Relaxed structures from a DFT study of an O vacancy near the interface of amorphous Al2O3 on amorphous InGa3Zn2O8

They can include metastable forms and reference structures, such as a clean host or a free molecule. Learned potentials proposed many of the starting structures, and made any amorphous part.

A reaction's end (Al52Ga30HIn10O157Zn20, charge +1), relaxed in r2SCAN:
270
Lattice="11 0 0 0 11 0 0 0 25.3497" pbc="T T T"
Ga 8.335 3.891 0.229
O 7.888 9.408 0.229
O 0.276 9.891 0.278
In 2.471 3.883 0.448
O 5.516 7.123 0.52
Zn 3.583 0.664 0.698
Zn 7.643 0.392 0.762
Ga 9.591 9.088 0.94
Ga 5.503 5.208 0.992
Ga 3.408 7.308 1.017
O 8.904 5.455 1.145
O 5.805 3.218 1.209
O 3.645 5.439 1.187
O 1.502 7.714 1.179
In 10.955 6.173 1.26
O 8.947 2.805 1.614
O 2.992 2.281 1.678
Zn 10.893 2.841 1.712
O 3.287 10.068 1.712
O 0.35 0.967 1.772
Zn 1.428 9.709 1.903
O 8.99 10.56 2.145
O 6.281 0.366 2.169
O 0.759 4.44 2.319
O 9.844 7.785 2.328
Ga 6.029 2.102 2.624
O 5.981 5.548 2.799
Zn 8.259 6.401 2.762
O 3.928 7.792 2.775
O 7.195 8.023 2.936
Ga 10.287 0.366 3.195
Zn 8.681 3.676 3.285
Ga 5.606 7.314 3.407
Ga 3.838 9.836 3.441
Ga 2.821 2.003 3.463
In 7.28 10.015 3.464
O 0.375 9.812 3.603
O 0.924 6.699 3.837
O 4.64 2.544 3.86
O 7.271 2.457 3.943
Zn 4.764 4.584 3.916
Ga 10.691 8.057 3.965
O 2.86 0.324 4.113
Ga 1.253 4.792 4.073
O 9.999 1.868 4.284
O 8.681 5.252 4.299
Zn 2.756 7.126 4.323
O 5.415 9.702 4.368
O 1.753 2.941 4.576
O 3.091 5.217 4.67
O 8.669 10.676 4.911
O 2.951 8.894 5.03
Zn 1.606 10.336 5.138
Ga 8.294 1.517 5.213
O 5.188 7.21 5.21
Ga 5.476 2.443 5.568
O 5.888 4.256 5.617
O 9.997 7.981 5.628
O 0.5 4.69 5.814
Zn 10.676 2.905 5.889
Ga 4.608 8.839 5.996
O 6.628 1.111 6.08
In 7.792 4.989 6.224
Zn 4.778 5.834 6.434
O 8.729 2.856 6.505
In 2.418 3.852 6.538
Zn 10.735 6.32 6.6
O 4.032 2.432 6.73
In 9.116 9.569 6.698
O 0.533 10.283 6.678
O 4.522 10.441 6.984
O 7.076 9.157 7.191
O 0.941 2.445 7.441
O 1.344 7.05 7.431
Ga 6.3 10.804 7.397
O 9.187 5.714 7.495
O 6.301 5.994 7.66
Zn 1.481 0.565 7.777
O 3.606 5.082 7.752
O 4.202 8.042 7.8
Ga 0.847 8.73 7.763
O 8.844 0.244 8.085
Ga 4.43 1.924 8.447
In 8.038 2.217 8.5
O 10.11 8.821 8.463
O 6.12 1.181 8.684
Zn 2.867 6.694 8.709
Ga 3.848 9.79 8.678
In 6.175 7.819 8.777
O 3.141 0.737 8.892
O 2.008 9.549 8.879
Ga 5.459 4.825 8.971
O 7.133 3.996 9.11
Ga 0.372 2.734 9.217
Zn 8.778 5.127 9.271
O 9.655 3.222 9.54
O 5.499 9.723 9.599
O 0.247 0.869 9.707
O 4.5 3.295 9.662
O 1.614 3.957 9.819
Ga 9.583 10.936 9.795
Ga 9.504 7.904 9.927
O 4.855 6.298 9.967
O 7.777 7.321 9.98
Zn 1.908 0.046 10.371
O 10.058 6.227 10.389
Zn 6.295 0.25 10.56
O 8.203 1.012 10.562
O 2.086 6.933 10.601
Ga 3.08 3.347 10.822
O 9.803 9.476 10.985
In 0.747 5.395 11.192
O 3.012 9.797 11.293
O 2.448 1.748 11.504
In 9.153 2.597 11.675
Zn 7.861 6.307 11.737
Ga 4.452 6.358 11.771
Ga 2.2 8.291 11.877
O 5.314 1.03 12.048
O 3.533 4.673 12.04
O 0.002 3.529 12.051
O 8.205 4.456 12.14
O 6.093 6.893 12.416
Zn 3.675 0.164 12.509
O 10.286 1.052 12.805
Ga 1.062 1.548 12.772
Ga 9.865 9.113 12.841
O 3.498 7.471 12.961
O 8.519 7.836 12.964
O 0.643 8.337 12.99
O 0.67 5.647 13.3
Ga 6.185 1.866 13.396
O 1.965 0.051 13.475
Ga 6.757 8.24 13.531
O 8.031 2.109 13.62
O 5.987 3.676 13.672
Al 0.144 4.06 13.814
Zn 4.103 4.123 13.765
Al 7.831 4.088 13.829
O 6.58 10.034 13.768
O 1.359 2.79 14.044
Al 0.726 7.072 14.274
O 9.723 10.024 14.435
Ga 9.453 0.94 14.573
O 9.546 4.024 14.591
O 7.511 5.602 14.795
Al 3.76 7.503 14.794
O 4.214 5.705 15.006
O 5.528 1.361 15.109
O 5.78 7.616 15.084
O 3.391 9.303 15.079
Al 2.023 10.473 15.112
O 2.115 6.821 15.278
O 10.359 7.287 15.332
Al 6.495 10.847 15.302
O 3.315 3.431 15.511
Al 5.888 5.789 15.614
Al 8.799 6.494 15.717
Al 1.507 2.504 15.816
O 8.087 0.37 15.91
O 10.569 1.899 15.886
O 0.849 4.29 15.917
Al 2.554 5.137 15.858
Al 9.974 9 15.939
O 2.33 0.941 16.037
O 0.71 9.658 16.032
O 8.291 8.216 16.08
Al 4.826 2.701 16.154
Al 9.881 3.575 16.376
O 5.857 4.127 16.478
O 5.771 9.818 16.514
Al 6.614 8.218 16.718
Al 4.103 9.367 16.714
O 9.057 5.193 16.936
O 8.171 2.881 16.95
O 4.125 7.659 17.029
O 6.738 6.376 17.173
Al 7.382 4.427 17.35
Al 8.063 1.22 17.465
O 2.668 5.305 17.608
O 4.391 1.952 17.653
O 2.975 10.197 17.666
O 1.635 2.559 17.773
Al 1.212 9.628 17.759
Al 2.768 1.027 17.904
Al 2.947 6.981 18.143
O 10.268 9.123 18.108
O 10.415 3.474 18.203
O 1.487 7.966 18.235
O 6.628 0.649 18.334
Al 1.287 4.335 18.328
O 6.93 8.558 18.445
O 9.443 0.813 18.5
Al 0.014 1.801 18.538
O 0.993 0.207 18.591
O 0.226 5.736 18.616
Al 9.559 5.064 18.939
Al 7.341 6.854 18.904
Al 10.841 7.449 18.947
O 7.594 4.78 19.081
O 9.084 6.873 19.076
Al 5.214 1.589 19.203
Al 6.472 10.093 19.336
Al 9.528 10.236 19.356
O 3.484 0.96 19.669
O 4.851 9.364 19.712
O 3.543 6.805 19.781
O 6.001 2.954 20.15
O 1.997 4.228 20.071
O 6.058 6.462 20.079
O 8.019 10.042 20.246
O 0.559 1.89 20.256
Al 1.08 0.139 20.48
Al 6.258 4.729 20.504
O 5.793 0.495 20.624
Al 4.995 7.827 20.641
O 2.233 9.74 20.635
O 9.857 4.714 20.672
O 0.259 7.525 20.677
Al 3.897 10.521 20.678
Al 3.009 5.505 20.826
O 10.526 10.318 20.777
Al 1.379 3.032 21.249
Al 6.639 1.847 21.48
O 4.459 4.702 21.505
Al 0.093 5.854 21.519
Al 1.808 8.14 21.544
O 6.309 8.497 21.751
O 1.847 6.239 21.924
O 3.695 8.081 21.931
Al 7.661 9.546 21.915
O 8.314 2.367 21.975
O 7.262 4.914 22.035
Al 8.962 4.223 22.149
O 1.088 0.393 22.283
O 2.763 2.437 22.26
O 0.461 3.962 22.401
O 4.008 10.906 22.508
Al 10.703 10.177 22.596
Al 4.19 3.39 22.67
O 9.171 9.062 22.73
O 9.827 6.047 22.761
O 7.183 0.104 22.859
O 5.681 2.454 22.851
O 0.901 8.821 23.047
Al 2.559 0.808 23.054
H 5.158 6.473 23.363
Al 8.515 1.366 23.459
Al 6.688 5.796 23.45
Al 4.326 8.035 23.526
Al 9.315 7.487 23.559
Al 5.473 10.868 23.555
O 10.015 0.485 23.884
O 9.301 3.785 23.951
Al 0.071 3.965 24.081
O 7.625 7.148 24.062
O 5.474 9.204 24.214
O 4.093 3.562 24.425
O 2.974 7.961 24.628
O 2.146 0.553 24.71
Al 5.739 2.633 24.772
O 6.635 4.607 24.792
Al 1.119 8.37 24.786
O 5.135 0.92 24.916
O 7.569 1.945 24.861
O 0.947 5.173 25.002
O 10.328 7.695 24.999
O 0.543 2.597 25.101
Al 6.671 8.242 25.136
Al 0.436 0.75 25.242

A reaction's end (Al52Ga30HIn10O157Zn20, charge +1), relaxed in r2SCAN:
270
Lattice="11 0 0 0 11 0 0 0 25.3497" pbc="T T T"
Ga 8.341 3.889 0.22
O 7.892 9.41 0.231
O 0.284 9.893 0.274
In 2.478 3.886 0.437
O 5.522 7.124 0.519
Zn 3.59 0.673 0.697
Zn 7.645 0.396 0.756
Ga 9.598 9.093 0.938
Ga 5.51 5.211 0.988
Ga 3.41 7.307 1.02
O 8.904 5.455 1.142
O 5.806 3.223 1.204
O 3.651 5.438 1.189
O 1.505 7.714 1.184
In 10.955 6.175 1.259
O 8.955 2.807 1.608
O 2.995 2.29 1.678
Zn 10.902 2.848 1.703
O 3.293 10.079 1.716
O 0.358 0.972 1.765
Zn 1.436 9.712 1.899
O 8.996 10.565 2.142
O 6.286 0.372 2.166
O 0.755 4.448 2.325
O 9.847 7.79 2.329
Ga 6.034 2.109 2.62
O 5.987 5.552 2.797
Zn 8.262 6.41 2.754
O 3.933 7.798 2.774
O 7.196 8.03 2.934
Ga 10.296 0.373 3.186
Zn 8.686 3.689 3.272
Ga 5.61 7.316 3.403
Ga 3.843 9.849 3.443
Ga 2.824 2.011 3.462
In 7.284 10.022 3.458
O 0.381 9.819 3.601
O 0.929 6.708 3.848
O 7.278 2.468 3.935
O 4.645 2.551 3.858
Zn 4.763 4.59 3.908
Ga 10.695 8.065 3.964
O 2.865 0.335 4.118
Ga 1.256 4.801 4.076
O 10.009 1.869 4.282
O 8.691 5.263 4.29
Zn 2.762 7.135 4.319
O 5.42 9.719 4.372
O 1.758 2.949 4.579
O 3.096 5.225 4.671
O 8.666 10.684 4.908
O 2.956 8.903 5.029
Zn 1.609 10.344 5.136
Ga 8.302 1.528 5.202
O 5.195 7.221 5.209
Ga 5.481 2.456 5.565
O 5.894 4.268 5.611
O 10.007 7.994 5.632
O 0.508 4.698 5.819
Zn 10.689 2.908 5.882
Ga 4.611 8.85 5.994
O 6.638 1.13 6.081
In 7.801 4.999 6.211
Zn 4.788 5.84 6.427
O 8.737 2.871 6.492
In 2.424 3.86 6.541
Zn 10.742 6.33 6.599
O 4.041 2.442 6.733
In 9.122 9.582 6.691
O 0.543 10.293 6.681
O 4.526 10.453 6.986
O 7.083 9.169 7.196
O 0.948 2.451 7.441
Ga 6.306 10.816 7.385
O 9.186 5.734 7.487
O 1.338 7.062 7.453
O 3.616 5.093 7.749
O 6.308 6.002 7.658
Zn 1.492 0.575 7.782
O 4.208 8.055 7.797
Ga 0.85 8.747 7.773
O 8.857 0.263 8.067
Ga 4.441 1.932 8.449
In 8.041 2.224 8.479
O 10.111 8.862 8.479
O 6.128 1.183 8.684
Zn 2.884 6.71 8.7
Ga 3.855 9.801 8.68
In 6.182 7.827 8.775
O 3.15 0.752 8.905
O 2.016 9.565 8.886
Ga 5.466 4.834 8.966
O 7.137 4 9.111
Ga 0.374 2.744 9.218
Zn 8.782 5.134 9.259
O 9.652 3.224 9.521
O 5.497 9.72 9.611
O 0.255 0.878 9.708
O 4.511 3.304 9.663
O 1.63 3.966 9.8
Ga 9.598 10.927 9.772
Ga 9.508 7.914 9.929
O 4.863 6.307 9.963
O 7.785 7.323 9.98
Zn 1.913 0.067 10.382
O 10.074 6.236 10.364
Zn 6.302 0.246 10.559
O 8.212 0.996 10.552
O 2.113 6.957 10.602
Ga 3.089 3.36 10.818
O 9.813 9.482 10.991
In 0.773 5.422 11.155
O 3.01 9.818 11.31
O 2.454 1.775 11.528
In 9.139 2.583 11.651
Zn 7.862 6.308 11.736
Ga 4.454 6.372 11.765
Ga 2.21 8.307 11.89
O 5.322 1.038 12.043
O 0.001 3.528 11.972
O 3.527 4.689 12.038
O 8.238 4.462 12.147
O 6.098 6.895 12.413
Zn 3.686 0.178 12.52
O 10.3 1.091 12.824
Ga 1.08 1.575 12.805
Ga 9.87 9.113 12.845
O 3.506 7.479 12.966
O 8.524 7.838 12.96
O 0.652 8.341 12.997
O 0.634 5.652 13.275
Ga 6.188 1.877 13.392
O 1.975 0.081 13.492
Ga 6.762 8.244 13.53
O 8.034 2.12 13.617
O 5.994 3.689 13.654
Al 0.071 4.06 13.687
Zn 4.112 4.142 13.762
Al 7.836 4.09 13.83
O 6.586 10.04 13.761
O 1.302 2.86 14.074
Al 0.723 7.064 14.272
O 9.732 10.029 14.433
Ga 9.46 0.947 14.581
O 9.564 4.031 14.598
O 7.522 5.606 14.792
Al 3.763 7.503 14.802
O 4.229 5.711 15.011
O 5.532 1.367 15.101
O 5.789 7.622 15.081
O 3.387 9.306 15.075
Al 2.024 10.482 15.124
O 2.115 6.796 15.264
O 10.362 7.287 15.334
Al 6.502 10.853 15.295
O 3.319 3.434 15.498
Al 5.901 5.793 15.614
Al 8.802 6.497 15.727
Al 1.485 2.512 15.843
O 8.092 0.373 15.906
O 10.571 1.9 15.895
Al 2.581 5.134 15.882
Al 9.98 9.003 15.943
O 2.33 0.956 16.036
O 0.713 9.663 16.037
O 0.886 4.282 16.124
O 8.296 8.222 16.077
Al 4.827 2.703 16.153
Al 9.894 3.577 16.393
O 5.865 4.128 16.47
O 5.775 9.825 16.505
Al 6.619 8.225 16.715
Al 4.107 9.378 16.707
O 8.172 2.877 16.943
O 9.057 5.189 16.935
O 4.128 7.671 17.016
O 6.745 6.382 17.169
Al 7.386 4.42 17.352
Al 8.07 1.218 17.467
O 2.724 5.319 17.625
O 4.396 1.954 17.651
O 2.974 10.203 17.658
O 1.634 2.526 17.808
Al 1.212 9.627 17.766
Al 2.771 1.029 17.914
O 10.27 9.116 18.105
O 10.394 3.459 18.224
Al 1.273 4.345 18.233
Al 2.966 6.994 18.151
O 1.496 7.965 18.235
O 6.632 0.646 18.33
O 6.934 8.562 18.441
O 9.445 0.804 18.505
O 0.988 0.192 18.61
Al 0.017 1.799 18.566
O 0.22 5.738 18.592
Al 9.564 5.06 18.945
Al 7.345 6.857 18.904
Al 10.847 7.442 18.945
O 7.594 4.779 19.08
O 9.085 6.872 19.08
Al 5.22 1.587 19.201
Al 6.479 10.095 19.34
Al 9.534 10.228 19.359
O 3.497 0.954 19.669
O 4.859 9.364 19.716
O 3.551 6.824 19.791
O 1.984 4.239 20.041
O 6.006 2.953 20.145
O 6.061 6.465 20.077
O 8.025 10.034 20.248
O 0.554 1.876 20.281
Al 1.078 0.128 20.493
Al 6.256 4.73 20.5
O 5.807 0.494 20.623
Al 5 7.828 20.649
O 2.239 9.735 20.637
O 9.86 4.715 20.677
O 0.27 7.513 20.674
Al 3.9 10.517 20.681
Al 3.006 5.498 20.802
O 10.526 10.305 20.786
Al 1.387 3.048 21.227
Al 6.643 1.851 21.476
O 4.459 4.699 21.486
Al 0.108 5.844 21.523
Al 1.818 8.132 21.544
O 6.315 8.493 21.759
O 1.864 6.237 21.922
O 3.703 8.094 21.939
Al 7.666 9.544 21.919
O 8.317 2.368 21.973
O 7.262 4.917 22.033
Al 8.96 4.226 22.147
O 2.764 2.437 22.246
O 1.094 0.372 22.296
O 0.482 3.975 22.395
O 4.015 10.912 22.508
Al 10.707 10.165 22.603
Al 4.191 3.391 22.657
O 9.173 9.059 22.737
O 5.683 2.457 22.846
O 9.839 6.045 22.765
O 7.19 0.102 22.863
O 0.902 8.805 23.049
Al 2.564 0.813 23.051
Al 6.689 5.799 23.447
H 5.159 6.472 23.362
Al 8.52 1.366 23.456
Al 4.331 8.038 23.532
Al 9.322 7.483 23.562
Al 5.479 10.87 23.556
O 10.018 0.485 23.888
O 9.309 3.784 23.944
Al 0.079 3.973 24.073
O 7.63 7.147 24.064
O 5.478 9.207 24.219
O 4.095 3.565 24.414
O 2.979 7.962 24.634
O 2.155 0.564 24.71
Al 5.742 2.639 24.764
O 6.639 4.607 24.787
Al 1.123 8.366 24.787
O 5.143 0.925 24.915
O 7.574 1.952 24.858
O 0.951 5.178 25.003
O 10.33 7.695 25.004
O 0.551 2.604 25.094
Al 6.677 8.244 25.135
Al 0.442 0.754 25.235

A reaction's end (Al52Ga30HIn10O157Zn20, charge +1), relaxed in r2SCAN:
270
Lattice="11 0 0 0 11 0 0 0 25.3497" pbc="T T T"
O 7.876 9.368 0.231
Ga 8.45 3.869 0.295
O 0.28 9.902 0.253
In 2.514 3.907 0.457
O 5.535 7.189 0.638
Zn 7.635 0.354 0.738
Zn 3.569 0.652 0.707
Ga 9.601 9.082 0.934
Ga 5.519 5.239 1.03
Ga 3.462 7.354 1.015
O 5.785 3.195 1.169
O 3.669 5.467 1.211
O 1.546 7.756 1.197
O 9.065 5.405 1.253
In 0.057 6.19 1.32
O 9.004 2.744 1.642
O 3 2.278 1.675
Zn 10.959 2.84 1.724
O 3.303 10.044 1.7
O 0.383 0.952 1.773
Zn 1.427 9.75 1.896
O 8.997 10.559 2.128
O 6.292 0.366 2.164
O 0.86 4.416 2.326
O 9.876 7.809 2.338
Ga 6.051 2.111 2.605
O 6.007 5.528 2.833
Zn 8.335 6.411 2.793
O 3.951 7.8 2.805
O 7.253 8 3.041
Ga 10.288 0.372 3.183
Zn 8.734 3.667 3.295
Ga 5.636 7.301 3.411
Ga 3.853 9.82 3.434
Ga 2.842 2.002 3.462
In 7.288 10.014 3.458
O 0.388 9.832 3.611
O 0.931 6.688 3.812
O 4.66 2.546 3.852
O 7.287 2.466 3.929
Zn 4.77 4.582 3.931
Ga 10.72 8.075 3.971
O 2.88 0.317 4.094
Ga 1.289 4.78 4.09
O 10.018 1.874 4.282
O 8.726 5.238 4.322
Zn 2.765 7.128 4.313
O 5.424 9.723 4.378
O 1.785 2.929 4.599
O 3.107 5.223 4.695
O 8.683 10.684 4.901
O 2.949 8.893 5.04
Zn 1.623 10.353 5.135
Ga 8.307 1.525 5.2
O 5.199 7.216 5.218
Ga 5.486 2.442 5.562
O 5.9 4.252 5.632
O 10.045 7.993 5.643
O 0.525 4.689 5.824
Zn 10.693 2.904 5.892
Ga 4.609 8.842 5.99
O 6.646 1.119 6.078
In 7.806 4.989 6.222
Zn 4.794 5.838 6.432
O 8.743 2.861 6.496
In 2.436 3.845 6.556
Zn 10.751 6.316 6.605
O 4.048 2.421 6.735
In 9.135 9.58 6.687
O 0.559 10.293 6.683
O 4.532 10.442 6.99
O 7.1 9.164 7.203
O 0.952 2.444 7.448
Ga 6.312 10.806 7.377
O 9.196 5.726 7.496
O 1.349 7.05 7.458
O 6.318 5.997 7.661
Zn 1.505 0.572 7.78
O 3.632 5.078 7.76
O 4.215 8.046 7.8
Ga 0.862 8.74 7.763
O 8.869 0.258 8.065
Ga 4.449 1.917 8.451
In 8.043 2.214 8.477
O 10.123 8.855 8.473
O 6.134 1.166 8.683
Zn 2.895 6.704 8.699
Ga 3.861 9.788 8.683
In 6.189 7.82 8.774
O 3.154 0.741 8.908
O 2.023 9.548 8.892
Ga 5.467 4.824 8.961
O 7.139 3.989 9.108
Ga 0.375 2.735 9.223
Zn 8.784 5.126 9.265
O 9.652 3.215 9.521
O 5.496 9.704 9.623
O 0.256 0.872 9.717
O 4.519 3.289 9.666
O 1.634 3.959 9.796
Ga 9.6 10.921 9.771
Ga 9.516 7.903 9.916
O 4.867 6.297 9.961
O 7.793 7.313 9.977
Zn 1.911 0.053 10.379
O 10.086 6.23 10.362
Zn 6.302 0.235 10.56
O 8.21 0.987 10.55
O 2.13 6.948 10.608
Ga 3.093 3.35 10.813
O 9.81 9.472 10.983
In 0.783 5.415 11.151
O 3.007 9.816 11.318
O 2.453 1.771 11.527
In 9.13 2.582 11.643
Zn 7.848 6.308 11.732
Ga 4.437 6.37 11.756
Ga 2.204 8.306 11.89
O 5.316 1.036 12.039
O -0.001 3.522 11.966
O 3.516 4.684 12.034
O 8.231 4.462 12.139
O 6.083 6.897 12.406
Zn 3.674 0.185 12.52
O 10.289 1.095 12.818
Ga 1.068 1.582 12.793
Ga 9.858 9.105 12.832
O 3.494 7.473 12.969
O 8.509 7.835 12.959
O 0.644 8.338 12.993
O 0.632 5.646 13.271
Ga 6.178 1.879 13.386
O 1.957 0.086 13.488
Ga 6.745 8.246 13.518
O 8.024 2.122 13.613
O 5.984 3.691 13.647
Al 0.062 4.057 13.68
Zn 4.101 4.138 13.756
Al 7.827 4.091 13.821
O 6.573 10.04 13.759
O 1.29 2.858 14.073
Al 0.714 7.06 14.264
O 9.721 10.032 14.415
Ga 9.45 0.951 14.57
O 9.554 4.036 14.588
O 7.507 5.607 14.782
Al 3.747 7.499 14.798
O 4.212 5.707 15.008
O 5.522 1.371 15.099
O 5.77 7.623 15.073
O 3.358 9.303 15.069
Al 1.998 10.483 15.116
O 2.1 6.792 15.267
O 10.349 7.292 15.319
Al 6.49 10.857 15.291
O 3.305 3.428 15.494
Al 5.887 5.793 15.604
Al 8.79 6.5 15.713
Al 1.466 2.504 15.841
O 8.087 0.37 15.899
O 10.557 1.902 15.89
Al 2.564 5.122 15.87
Al 9.963 9.007 15.917
O 2.315 0.948 16.039
O 0.686 9.674 16.04
O 0.864 4.278 16.119
O 8.285 8.226 16.069
Al 4.815 2.703 16.152
Al 9.887 3.587 16.385
O 5.854 4.129 16.464
O 5.752 9.826 16.494
Al 6.605 8.23 16.699
Al 4.083 9.382 16.693
O 8.167 2.881 16.928
O 9.045 5.197 16.923
O 4.105 7.674 17.012
O 6.731 6.389 17.154
Al 7.383 4.425 17.332
Al 8.068 1.225 17.454
O 2.7 5.31 17.614
O 4.383 1.952 17.651
O 2.962 10.196 17.669
O 1.619 2.529 17.805
Al 1.187 9.633 17.77
Al 2.759 1.028 17.915
Al 2.914 6.989 18.109
O 10.257 9.124 18.129
O 10.379 3.468 18.226
Al 1.241 4.348 18.227
O 1.46 7.965 18.213
O 6.625 0.646 18.305
O 6.915 8.568 18.428
O 9.435 0.821 18.507
O 0.97 0.204 18.61
Al 0.006 1.813 18.571
O 0.193 5.744 18.592
Al 7.323 6.861 18.885
Al 9.545 5.061 18.973
Al 10.821 7.447 18.956
O 7.574 4.784 19.061
O 9.058 6.873 19.096
Al 5.213 1.576 19.199
Al 6.49 10.113 19.32
Al 9.541 10.25 19.363
O 3.497 0.939 19.668
O 3.483 6.832 19.762
O 4.902 9.364 19.775
O 1.942 4.252 20.032
O 5.978 6.443 20.007
O 6.007 2.938 20.13
O 8.025 10.039 20.238
O 0.553 1.895 20.285
Al 1.067 0.149 20.493
Al 6.225 4.704 20.454
O 5.83 0.493 20.608
Al 4.882 7.778 20.56
O 2.203 9.742 20.599
O 9.842 4.721 20.706
O 0.264 7.508 20.681
Al 3.866 10.498 20.693
Al 2.979 5.489 20.782
O 10.509 10.337 20.806
Al 1.391 3.059 21.241
O 4.437 4.67 21.407
Al 6.633 1.853 21.479
Al 0.127 5.829 21.538
Al 1.81 8.154 21.541
O 6.615 8.223 21.689
O 7.225 5.101 21.949
O 1.891 6.27 21.924
O 3.709 8.203 21.894
Al 7.753 9.554 21.913
O 8.271 2.43 21.997
Al 8.877 4.358 22.192
O 1.114 0.396 22.291
O 2.78 2.479 22.266
O 0.539 4.03 22.409
O 4.012 10.954 22.479
Al 6.529 6.656 22.631
Al 10.731 10.193 22.624
Al 4.219 3.443 22.673
O 7.182 0.074 22.84
O 9.841 6.054 22.769
O 9.219 9.066 22.769
O 5.685 2.464 22.858
O 0.917 8.825 23.049
Al 2.579 0.851 23.053
Al 8.52 1.41 23.454
Al 4.346 7.795 23.478
Al 5.452 10.819 23.537
Al 9.358 7.485 23.596
O 10.016 0.515 23.874
O 9.318 3.802 23.958
O 7.638 7.125 24.024
Al 0.097 3.988 24.079
O 5.474 9.148 24.101
O 4.147 3.574 24.438
O 2.986 7.913 24.606
O 2.154 0.58 24.705
H 7.209 5.609 24.661
Al 5.71 2.539 24.775
Al 1.158 8.369 24.786
O 5.125 0.853 24.91
O 7.557 1.94 24.863
O 0.983 5.18 25.018
O 10.365 7.682 25.025
O 0.541 2.608 25.1
O 6.849 4.777 25.054
Al 6.638 8.226 25.088
Al 0.442 0.764 25.234
